Relaxed crystal structures

SrNb6O16 (Amm2), relaxed in r2SCAN:
{"group": "Amm2", "cell": {"a": 3.862, "b": 10.36, "c": 14.839}, "sites": [["Sr", "2a", 0, 0, -0.0004], ["Nb", "2b", 0.5, 0, 0.1915], ["Nb", "2b", 0.5, 0, 0.4052], ["Nb", "4e", 0.5, 0.1817, 0.8369], ["Nb", "4e", 0.5, 0.1869, 0.5837], ["O", "2a", 0, 0, 0.1748], ["O", "2a", 0, 0, 0.396], ["O", "2b", 0.5, 0, 0.5417], ["O", "2b", 0.5, 0, 0.8864], ["O", "4d", 0, 0.1716, 0.8601], ["O", "4d", 0, 0.1861, 0.5863], ["O", "4e", 0.5, 0.1242, 0.288], ["O", "4e", 0.5, 0.1277, 0.0845], ["O", "4e", 0.5, 0.1483, 0.7145], ["O", "4e", 0.5, 0.1926, 0.4452]]}

SrSO4 (P21/c), relaxed in r2SCAN:
{"group": "P2_1/n", "cell": {"a": 6.905, "b": 7.171, "c": 6.6, "beta": 102.54}, "sites": [["Sr", "4e", 0.2796, 0.1614, 0.1007], ["S", "4e", 0.3057, 0.1658, 0.6119], ["O", "4e", 0.2515, 0.0151, 0.4575], ["O", "4e", 0.3754, 0.3268, 0.5026], ["O", "4e", 0.4689, 0.1108, 0.7867], ["O", "4e", 0.1356, 0.2169, 0.7018]]}

SrSO4 (I41/a), relaxed in r2SCAN:
{"group": "I4_1/a", "origin": 2, "cell": {"a": 5.018, "c": 12.175}, "sites": [["Sr", "4b", 0, 0.25, 0.625], ["S", "4a", 0, 0.25, 0.125], ["O", "16f", 0.0851, 0.0211, 0.1933]]}

SrSO4 (Cmcm), relaxed in r2SCAN:
{"group": "Cmcm", "cell": {"a": 7.276, "b": 6.503, "c": 7.376}, "sites": [["Sr", "4c", 0, 0.6598, 0.25], ["S", "4c", 0, 0.1606, 0.25], ["O", "8g", 0.1643, 0.0262, 0.25], ["O", "8f", 0, 0.2963, 0.0888]]}

SrSO4 (P21/c), relaxed in HSEsol:
{"group": "P2_1/n", "cell": {"a": 6.864, "b": 7.113, "c": 6.542, "beta": 102.85}, "sites": [["Sr", "4e", 0.2808, 0.1606, 0.0995], ["S", "4e", 0.3061, 0.1651, 0.6109], ["O", "4e", 0.2518, 0.0145, 0.4556], ["O", "4e", 0.3765, 0.3258, 0.5022], ["O", "4e", 0.4685, 0.109, 0.7871], ["O", "4e", 0.1361, 0.2167, 0.6999]]}

SrS2O7 (Pa-3), relaxed in r2SCAN:
{"group": "Pa-3", "cell": {"a": 9.215}, "sites": [["Sr", "4a", 0, 0, 0], ["S", "8c", 0.4002, 0.4002, 0.4002], ["O", "4b", 0.5, 0.5, 0.5], ["O", "24d", 0.254, 0.4316, 0.447]]}
